Relaxed structures from a DFT study of these cases:
- a Si dangling bond (backed by three O) with P in place of the Si near the interface of SiO2 on Si0.75Ge0.25(110) strained to Si
- a Si dangling bond (backed by three O) near the interface of SiO2 on Si0.75Ge0.25(110) strained to Si

They can include metastable forms and reference structures, such as a clean host or a free molecule. Learned potentials proposed many of the starting structures, and made any amorphous part.

A periodic cell (Ge24H5O73PSi127, charge -2), relaxed in r2SCAN:
230
Lattice="10.8886 0 0 0 11.5491 0 -0.1192 0.8476 31.2664" pbc="T T T"
Si 1.484 0.308 0.628
Si 7.918 2.139 0.648
Si 1.48 4.072 0.571
Si 7.948 6.056 0.647
Si 1.444 7.883 0.624
Si 2.83 6.009 0.705
Si 2.714 9.863 0.702
Si 2.886 2.189 0.788
Si 6.665 4.112 0.845
Si 8.045 9.913 0.778
Si 6.61 0.197 0.852
Si 6.686 8.01 0.852
Si 10.876 0.28 2.499
Si 9.475 2.175 2.458
Si -0.01 4.093 2.46
Si 9.477 6.005 2.47
Ge -0.001 7.932 2.548
Si 9.518 9.903 2.587
Si 4.002 6.032 2.729
Si 3.967 9.886 2.692
Si 5.33 0.227 2.784
Si 4.03 2.162 2.794
Ge 5.38 4.105 2.816
Ge 5.371 7.977 2.801
Si 1.216 0.251 4.532
Si 8.149 2.169 4.469
Si 1.264 4.146 4.493
Si 8.185 6.029 4.508
Si 6.773 0.27 4.613
Ge 2.59 2.18 4.647
Si 2.645 6.029 4.622
Si 1.272 7.918 4.6
Ge 2.621 9.879 4.634
Ge 8.172 9.881 4.589
Si 6.848 4.11 4.662
Si 6.805 7.925 4.676
Si 10.841 0.229 6.508
Ge 9.462 2.163 6.49
Ge 10.863 4.146 6.506
Si 4.076 6.033 6.504
Si 9.481 6.076 6.468
Si 10.854 7.961 6.542
Si 5.45 0.24 6.564
Ge 4.072 2.202 6.59
Si 5.467 4.137 6.561
Si 5.423 7.96 6.576
Si 4.071 9.888 6.563
Si 9.505 9.875 6.574
Ge 8.116 6.059 8.43
Ge 1.338 0.268 8.47
Si 6.79 0.26 8.49
Si 2.702 2.219 8.537
Si 8.123 2.188 8.483
Si 1.331 4.102 8.477
Si 6.77 4.099 8.49
Ge 2.714 6.048 8.477
Si 1.334 8.003 8.467
Si 6.746 8.015 8.525
Si 2.736 9.877 8.503
Si 8.15 9.896 8.501
Si 9.5 2.192 10.395
Si -0.003 4.084 10.411
Si 4.086 6.099 10.439
Ge 9.561 6.073 10.405
Si 0.031 8.029 10.435
Si 9.529 9.909 10.406
Si -0.021 11.829 10.444
Ge 5.415 11.819 10.448
Si 4.018 2.203 10.462
Ge 5.418 4.127 10.46
Si 5.435 7.996 10.483
Si 4.041 9.87 10.458
Si 8.15 2.204 12.328
Si 2.694 2.199 12.398
Si 1.332 4.119 12.35
Si 6.797 4.111 12.41
Ge 2.691 6.08 12.364
Ge 8.15 6.07 12.391
Si 1.316 8.033 12.4
Si 6.751 8.005 12.433
Si 2.724 9.904 12.416
Ge 8.174 9.91 12.385
Si 1.363 11.817 12.359
Si 6.789 11.854 12.404
Si 4.08 2.197 14.311
Ge 9.549 2.239 14.262
Si 5.45 4.098 14.334
Si 0.032 4.178 14.3
Ge 4.126 6.092 14.331
Si 9.555 6.087 14.301
Si -0.01 8.007 14.344
Si 5.437 11.846 14.334
Si 5.445 8.064 14.401
Si 4.046 9.947 14.396
Si 9.505 9.892 14.374
Ge 0.043 11.797 14.361
Si 1.482 4.127 16.152
Ge 8.109 6.086 16.201
Si 2.802 2.196 16.272
Ge 8.225 2.219 16.284
Si 6.77 4.122 16.264
Si 2.752 6.062 16.271
Si 8.105 9.938 16.266
Si 6.773 11.849 16.265
Ge 1.333 8.007 16.36
Si 6.72 8.052 16.4
Si 2.739 9.955 16.39
Si 1.376 11.877 16.352
Si 0.214 4.219 18.064
Si 9.548 5.968 18.053
Si 4.139 2.213 18.218
Si 9.694 2.356 18.185
Si 5.47 4.141 18.23
Si 4.058 6.023 18.205
Si 9.441 9.994 18.169
Si 5.471 11.821 18.219
Si 10.697 8 18.252
Si -0.008 11.841 18.274
Si 5.315 7.979 18.367
Si 4.017 10.001 18.393
H 3.229 2.207 19.406
O 8.667 2.785 19.417
O 8.639 5.539 19.377
O 1.068 4.372 19.493
O 6.415 4.143 19.6
O 3.143 6.021 19.583
O 8.547 10.118 19.567
O 6.453 11.761 19.555
O 0.868 11.616 19.663
O 6.102 7.701 19.825
O 3.149 10.296 19.792
Si 7.993 4.164 19.939
Si 1.935 5.375 20.424
Si 0.29 7.948 20.527
Si 7.451 10.882 20.462
Si 1.787 10.666 20.598
O 1.035 6.578 21.023
O 1.082 9.277 21.03
H 9.864 7.972 21.201
Si 6.118 8.232 21.34
O 6.678 9.748 21.33
O 8.277 4.176 21.511
O 8.123 11.904 21.524
O 2.526 4.547 21.674
O 4.64 8.283 22.029
O 1.979 11.463 21.992
O 6.982 7.259 22.336
O 3.124 2.123 22.56
O 4.984 4.003 22.576
Si 3.385 3.711 22.719
Si 7.735 0.852 23.008
O 6.64 2.032 22.999
Si 8.746 4.629 22.962
O 9.189 6.195 23.06
Si 2.125 1.006 23.164
O 9.997 3.747 23.457
Si 8.092 7.301 23.528
Si 6.111 3.427 23.602
Si 4.449 8.373 23.632
O 0.752 1.716 23.663
O 8.414 8.892 23.741
O 9.072 1.298 23.772
O 7.048 11.197 23.808
O 7.396 4.383 23.85
O 3.199 9.303 24.026
Si 10.244 2.318 24.184
O 4.117 6.884 24.206
O 2.953 4.058 24.252
O 5.805 8.975 24.306
Si 7.222 9.755 24.462
O 2.767 11.838 24.477
H 0.479 9.299 24.863
O 5.356 3.27 25.037
O 0.881 10.15 25.043
Si 2.488 10.345 25.042
O 7.787 6.853 25.076
Si 3.906 3.789 25.544
Si 3.58 6.679 25.727
O 10.14 2.557 25.79
O 1.973 6.92 25.812
O 7.562 9.981 26.04
O 10.262 7.156 26.119
O 9.051 4.883 26.342
O 3.998 5.225 26.295
Si 8.784 6.477 26.303
O 3.265 2.676 26.5
O 3.102 10.159 26.54
O 4.322 7.811 26.585
Si 0.788 7.043 26.909
Si 9.457 3.442 26.963
P 6.661 11.005 26.966
Si 4.136 9.215 27.352
O 5.555 9.956 27.449
O 8.129 2.782 27.624
O 8.118 7.044 27.653
O 1.372 1.332 27.772
O 1.026 8.351 27.813
Si 2.652 2.297 27.934
O 0.855 5.797 27.909
O 10.476 3.603 28.211
O 7.504 10.968 28.329
O 9.88 12.058 28.538
O 2.18 3.661 28.675
O 9.696 9.457 28.65
O 3.735 1.494 28.829
Si 0.792 4.48 28.827
O 7.4 4.937 28.91
O 3.787 8.8 28.876
Si 7.449 3.338 28.994
Si 7.406 6.535 29.009
Si 0.371 9.203 29.012
Si 8.935 10.836 29.036
Si 0.553 12.143 28.952
O 5.916 2.849 29.067
O 5.883 7.091 29.085
O 1.128 10.633 29.087
Si 4.789 2.069 29.917
Si 4.736 7.927 29.879
O 8.294 2.887 30.309
O 8.293 6.98 30.297
O 0.68 1.34 30.38
O 0.551 4.857 30.374
O 0.495 8.509 30.461
O 8.786 10.887 30.634
O 3.768 6.911 30.681
O 5.505 0.903 30.769
H 3.533 10.738 30.822
O 3.97 3.05 30.903
O 5.49 8.96 30.859
H 5.589 5.002 30.979

A periodic cell (Ge24H5O73PSi127), relaxed in r2SCAN:
230
Lattice="10.8886 0 0 0 11.5491 0 -0.1192 0.8476 31.2664" pbc="T T T"
Si 1.498 0.319 0.613
Si 7.935 2.148 0.632
Si 1.496 4.08 0.555
Si 7.962 6.072 0.636
Si 1.46 7.892 0.612
Si 2.845 6.019 0.688
Si 2.725 9.874 0.689
Si 6.627 0.209 0.844
Si 2.902 2.198 0.775
Si 6.686 4.123 0.831
Si 6.7 8.024 0.838
Si 8.061 9.925 0.762
Si 0.004 0.294 2.495
Si 9.492 2.191 2.454
Si 0.01 4.11 2.458
Si 9.493 6.019 2.462
Ge 0.016 7.945 2.542
Si 9.535 9.916 2.58
Si 4.018 6.043 2.715
Si 3.981 9.899 2.685
Si 5.344 0.239 2.775
Si 4.046 2.175 2.787
Ge 5.399 4.119 2.802
Ge 5.387 7.989 2.791
Si 1.234 0.263 4.535
Si 8.155 2.187 4.46
Si 1.28 4.152 4.488
Si 8.197 6.04 4.489
Si 6.782 0.28 4.608
Ge 2.609 2.192 4.641
Si 2.661 6.042 4.604
Si 1.292 7.939 4.593
Ge 2.64 9.896 4.629
Ge 8.185 9.897 4.576
Si 6.853 4.125 4.651
Si 6.821 7.942 4.664
Si 10.846 0.241 6.502
Ge 9.461 2.165 6.475
Ge -0.025 4.146 6.492
Si 5.466 4.14 6.549
Si 4.077 6.04 6.503
Si 9.493 6.084 6.461
Si 10.859 7.976 6.537
Si 5.455 0.251 6.553
Ge 4.073 2.202 6.586
Si 5.431 7.968 6.565
Si 4.077 9.894 6.556
Si 9.507 9.885 6.563
Ge 8.12 6.06 8.419
Ge 1.34 0.265 8.466
Si 6.787 0.262 8.484
Si 2.699 2.217 8.528
Si 8.121 2.187 8.464
Si 1.331 4.104 8.476
Si 6.77 4.1 8.488
Ge 2.714 6.048 8.471
Si 1.333 7.994 8.468
Si 6.745 8.004 8.521
Si 2.734 9.872 8.496
Si 8.143 9.895 8.486
Si 9.486 2.186 10.391
Si -0.015 4.085 10.407
Si 4.074 6.084 10.428
Ge 9.54 6.061 10.395
Si 0.015 8.018 10.426
Si 9.51 9.899 10.405
Si -0.037 11.819 10.435
Ge 5.404 11.814 10.442
Si 4.009 2.2 10.463
Ge 5.414 4.123 10.457
Si 5.427 7.986 10.477
Si 4.032 9.862 10.466
Si 8.133 2.193 12.322
Si 2.677 2.188 12.394
Si 1.316 4.102 12.35
Si 6.781 4.095 12.412
Ge 2.675 6.065 12.352
Ge 8.134 6.054 12.383
Si 1.306 8.021 12.404
Si 6.743 7.994 12.436
Si 2.706 9.901 12.417
Ge 8.162 9.9 12.382
Si 1.341 11.806 12.359
Si 6.774 11.835 12.399
Si 4.055 2.174 14.305
Ge 9.517 2.22 14.258
Si 5.425 4.075 14.334
Si 0.008 4.154 14.298
Ge 4.1 6.069 14.331
Si 9.529 6.066 14.307
Si 5.419 11.828 14.323
Si -0.028 7.984 14.354
Si 5.427 8.037 14.4
Si 4.031 9.923 14.39
Si 9.485 9.869 14.372
Ge 0.016 11.785 14.352
Si 1.457 4.103 16.157
Ge 8.078 6.059 16.198
Si 2.778 2.171 16.266
Ge 8.199 2.198 16.279
Si 6.737 4.097 16.274
Si 2.731 6.039 16.265
Si 8.081 9.914 16.261
Si 6.754 11.831 16.257
Si 1.351 11.853 16.345
Ge 1.309 7.977 16.364
Si 6.694 8.025 16.398
Si 2.713 9.928 16.382
Si 0.189 4.2 18.074
Si 9.519 5.948 18.054
Si 4.112 2.187 18.22
Si 9.664 2.334 18.191
Si 5.44 4.118 18.249
Si 4.033 6.002 18.208
Si 9.412 9.975 18.171
Si 5.454 11.805 18.219
Si 10.668 7.981 18.252
Si -0.034 11.819 18.276
Si 5.292 7.954 18.381
Si 4.003 9.981 18.39
H 3.185 2.173 19.392
O 8.63 2.768 19.404
O 8.593 5.522 19.356
O 1.046 4.344 19.493
O 6.445 11.751 19.538
O 6.385 4.118 19.61
O 3.084 6.021 19.554
O 8.519 10.098 19.558
O 0.854 11.593 19.647
O 6.086 7.685 19.824
O 3.125 10.278 19.768
Si 7.965 4.147 19.948
Si 1.908 5.354 20.429
Si 0.271 7.931 20.536
Si 7.433 10.872 20.465
Si 1.774 10.652 20.597
O 0.996 6.552 21.019
O 1.074 9.258 21.016
H 9.834 7.969 21.183
Si 6.101 8.219 21.347
O 6.649 9.741 21.316
O 8.285 4.168 21.505
O 8.113 11.896 21.512
O 2.528 4.537 21.663
O 4.623 8.268 22.024
O 1.975 11.457 21.976
O 6.976 7.252 22.33
O 3.121 2.115 22.541
O 4.981 3.999 22.567
Si 3.386 3.701 22.717
Si 7.733 0.851 23.002
O 6.644 2.035 22.98
Si 8.746 4.628 22.963
O 9.185 6.196 23.046
Si 2.123 1.001 23.156
O 9.998 3.746 23.452
Si 8.089 7.299 23.525
O 0.75 1.712 23.645
Si 6.111 3.424 23.595
Si 4.437 8.367 23.631
O 8.403 8.892 23.728
O 9.073 1.294 23.758
O 7.393 4.385 23.841
O 7.042 11.196 23.797
O 3.184 9.294 24.02
Si 10.245 2.313 24.174
O 2.953 4.045 24.249
O 4.117 6.879 24.208
O 5.796 8.976 24.293
Si 7.212 9.755 24.455
O 2.765 11.83 24.464
H 0.449 9.31 24.936
O 5.358 3.26 25.029
O 0.869 10.166 25.035
Si 2.477 10.34 25.036
O 7.797 6.854 25.074
Si 3.911 3.785 25.54
Si 3.592 6.675 25.732
O 10.146 2.551 25.781
O 1.985 6.917 25.825
O 7.552 9.98 26.034
O 10.276 7.165 26.12
O 9.068 4.887 26.336
O 4.009 5.218 26.293
Si 8.8 6.481 26.296
O 3.273 2.677 26.505
O 3.093 10.149 26.533
O 4.336 7.808 26.59
Si 0.798 7.046 26.915
Si 9.47 3.443 26.95
P 6.662 11.012 26.959
Si 4.137 9.218 27.343
O 5.547 9.975 27.447
O 8.14 2.791 27.617
O 8.137 7.046 27.651
O 1.382 1.336 27.781
O 1.036 8.356 27.821
Si 2.659 2.304 27.937
O 0.855 5.809 27.929
O 10.485 3.6 28.205
O 7.504 10.962 28.33
O 9.884 12.063 28.532
O 2.187 3.665 28.689
O 9.701 9.459 28.652
O 3.74 1.505 28.843
Si 0.794 4.481 28.824
O 7.42 4.946 28.933
O 3.795 8.806 28.875
Si 7.468 3.345 28.986
Si 7.428 6.545 29.004
Si 0.375 9.209 29.012
Si 8.939 10.84 29.023
Si 0.554 12.149 28.951
O 5.936 2.856 29.076
O 5.908 7.105 29.096
O 1.13 10.64 29.107
Si 4.805 2.079 29.913
Si 4.751 7.94 29.868
O 8.315 2.89 30.306
O 8.316 6.993 30.298
O 0.671 1.346 30.386
O 0.547 4.849 30.38
O 0.492 8.52 30.47
O 8.802 10.899 30.629
O 3.793 6.919 30.684
O 5.516 0.911 30.776
H 3.561 10.749 30.825
O 4 3.063 30.916
O 5.494 8.975 30.862
H 5.598 5.016 30.977

A periodic cell (Ge24H5O73PSi127), relaxed in HSE06:
230
Lattice="10.8886 0 0 0 11.5491 0 -0.1192 0.8476 31.2664" pbc="T T T"
Si 1.498 0.318 0.637
Si 1.501 4.083 0.561
Si 7.96 6.075 0.647
Si 1.462 7.896 0.64
Si 7.933 2.157 0.654
Si 2.849 6.026 0.691
Si 2.726 9.876 0.718
Si 2.9 2.199 0.79
Si 8.05 9.931 0.775
Si 6.622 0.218 0.862
Si 6.683 4.129 0.851
Si 6.698 8.026 0.853
Si -0.001 0.299 2.51
Si 9.492 2.197 2.47
Si 0.009 4.116 2.464
Si 9.49 6.02 2.472
Ge 0.011 7.947 2.561
Si 9.533 9.922 2.587
Si 4.017 6.044 2.722
Si 3.982 9.903 2.706
Si 5.341 0.243 2.792
Si 4.047 2.178 2.799
Ge 5.399 4.123 2.821
Ge 5.384 7.991 2.806
Si 1.229 0.265 4.545
Si 8.154 2.19 4.47
Si 1.278 4.159 4.492
Si 8.198 6.042 4.497
Si 6.782 0.285 4.619
Ge 2.604 2.196 4.649
Si 2.66 6.045 4.609
Si 1.292 7.941 4.607
Ge 2.638 9.899 4.645
Ge 8.184 9.901 4.582
Si 6.856 4.128 4.666
Si 6.823 7.942 4.675
Si 10.845 0.241 6.509
Ge 9.46 2.167 6.482
Ge -0.026 4.149 6.496
Si 4.079 6.042 6.503
Si 9.493 6.089 6.464
Si 10.858 7.979 6.546
Si 5.456 0.254 6.56
Ge 4.074 2.205 6.59
Si 5.467 4.144 6.557
Si 5.431 7.97 6.572
Si 4.08 9.896 6.566
Si 9.507 9.886 6.568
Ge 8.119 6.063 8.42
Ge 1.342 0.266 8.468
Si 6.789 0.264 8.487
Si 2.699 2.22 8.53
Si 8.12 2.189 8.468
Si 1.333 4.106 8.479
Si 6.771 4.101 8.491
Ge 2.714 6.051 8.47
Si 1.334 7.998 8.47
Si 6.744 8.008 8.524
Si 2.737 9.872 8.501
Si 8.143 9.897 8.487
Si 9.486 2.188 10.389
Si -0.013 4.084 10.406
Si 4.075 6.089 10.426
Ge 9.544 6.064 10.392
Si 0.017 8.024 10.424
Si 9.511 9.901 10.403
Si -0.037 11.82 10.433
Ge 5.403 11.815 10.442
Si 4.008 2.202 10.463
Ge 5.413 4.125 10.456
Si 5.428 7.989 10.478
Si 4.033 9.861 10.468
Si 8.133 2.195 12.316
Si 1.319 4.103 12.345
Ge 2.674 6.069 12.347
Si 2.676 2.188 12.389
Si 6.783 4.095 12.408
Ge 8.135 6.056 12.379
Si 1.306 8.026 12.399
Si 6.743 7.996 12.434
Si 2.708 9.903 12.414
Ge 8.162 9.902 12.379
Si 1.344 11.806 12.351
Si 6.776 11.838 12.397
Ge 9.523 2.221 14.247
Si 4.056 2.174 14.293
Si 5.424 4.074 14.322
Si 0.012 4.158 14.291
Ge 4.103 6.072 14.324
Si 9.534 6.069 14.299
Si -0.025 7.986 14.347
Ge 0.019 11.783 14.343
Si 5.419 11.83 14.316
Si 5.429 8.041 14.394
Si 4.032 9.925 14.383
Si 9.486 9.867 14.368
Si 1.465 4.104 16.144
Ge 8.077 6.062 16.184
Si 6.756 11.831 16.247
Si 2.783 2.172 16.251
Ge 8.202 2.199 16.267
Si 6.742 4.096 16.252
Si 2.733 6.041 16.259
Si 8.08 9.915 16.253
Si 1.359 11.854 16.329
Ge 1.308 7.979 16.357
Si 6.692 8.028 16.391
Si 2.714 9.93 16.37
Si 9.521 5.946 18.037
Si 0.196 4.204 18.059
Si 4.122 2.187 18.198
Si 9.674 2.337 18.173
Si 5.452 4.112 18.222
Si 4.043 5.993 18.197
Si 10.659 7.983 18.239
Si 9.412 9.984 18.161
Si 5.456 11.802 18.205
Si -0.028 11.823 18.254
Si 5.287 7.954 18.374
Si 4.001 9.984 18.377
O 8.603 5.511 19.338
H 3.199 2.18 19.37
O 8.651 2.765 19.392
O 1.049 4.349 19.477
O 3.109 5.985 19.547
O 6.437 11.74 19.526
O 6.4 4.105 19.576
O 8.531 10.125 19.55
O 0.858 11.6 19.623
O 6.081 7.69 19.814
O 3.125 10.292 19.75
Si 7.975 4.139 19.927
Si 1.916 5.348 20.416
Si 0.28 7.933 20.517
Si 7.431 10.876 20.456
Si 1.771 10.661 20.576
O 1.02 6.561 20.989
O 1.078 9.264 20.981
H 9.854 7.963 21.182
Si 6.112 8.215 21.338
O 6.66 9.733 21.298
O 8.278 4.162 21.486
O 8.089 11.903 21.511
O 2.51 4.533 21.663
O 4.638 8.259 22.021
O 1.951 11.46 21.958
O 6.989 7.252 22.319
O 3.079 2.113 22.539
O 4.956 3.972 22.562
Si 3.36 3.692 22.717
Si 8.725 4.617 22.947
Si 7.713 0.839 23.006
O 6.624 2.02 23
O 9.176 6.178 23.036
Si 2.089 0.993 23.147
O 9.962 3.724 23.449
Si 8.094 7.29 23.52
O 0.717 1.696 23.643
Si 6.088 3.415 23.592
Si 4.447 8.362 23.624
O 8.413 8.88 23.723
O 9.049 1.275 23.77
O 7.364 4.386 23.813
O 7.029 11.173 23.787
O 3.21 9.307 24.002
Si 10.216 2.299 24.178
O 2.939 4.041 24.249
O 4.101 6.886 24.209
O 5.814 8.946 24.285
Si 7.22 9.737 24.446
O 2.733 11.823 24.452
H 0.471 9.263 24.896
O 5.343 3.268 25.029
O 0.871 10.124 25.001
Si 2.473 10.328 25.017
O 7.817 6.848 25.072
Si 3.897 3.79 25.54
Si 3.59 6.686 25.736
O 10.123 2.547 25.783
O 1.988 6.936 25.846
O 7.56 9.973 26.019
O 10.282 7.149 26.145
O 9.059 4.881 26.344
O 3.998 5.225 26.285
Si 8.803 6.474 26.305
O 3.26 2.686 26.51
O 3.079 10.132 26.515
O 4.349 7.814 26.588
Si 0.803 7.046 26.937
P 6.699 11.023 26.937
Si 9.467 3.444 26.959
Si 4.151 9.232 27.323
O 5.534 10.031 27.386
O 8.147 2.798 27.649
O 8.133 7.036 27.657
O 1.392 1.328 27.813
Si 2.664 2.304 27.946
O 0.879 5.807 27.942
O 1.029 8.348 27.854
O 10.497 3.609 28.197
O 7.519 10.927 28.314
O 9.892 12.049 28.555
O 2.19 3.66 28.698
O 9.706 9.451 28.688
O 3.76 1.519 28.841
Si 0.804 4.479 28.831
O 3.834 8.833 28.862
Si 7.474 3.355 29.013
O 7.414 4.951 28.954
Si 7.429 6.548 29.016
Si 0.378 9.205 29.042
Si 8.938 10.831 29.037
Si 0.56 12.138 28.976
O 5.948 2.862 29.107
O 5.914 7.113 29.108
O 1.134 10.633 29.131
Si 4.808 2.087 29.929
Si 4.758 7.955 29.87
O 8.32 2.909 30.334
O 8.312 6.992 30.312
O 0.673 1.329 30.411
O 0.559 4.844 30.386
O 0.497 8.526 30.501
O 8.768 10.903 30.634
O 3.782 6.949 30.68
O 5.51 0.923 30.798
O 3.99 3.062 30.926
O 5.499 8.976 30.875
H 3.562 10.749 30.856
H 5.59 5.018 31.002
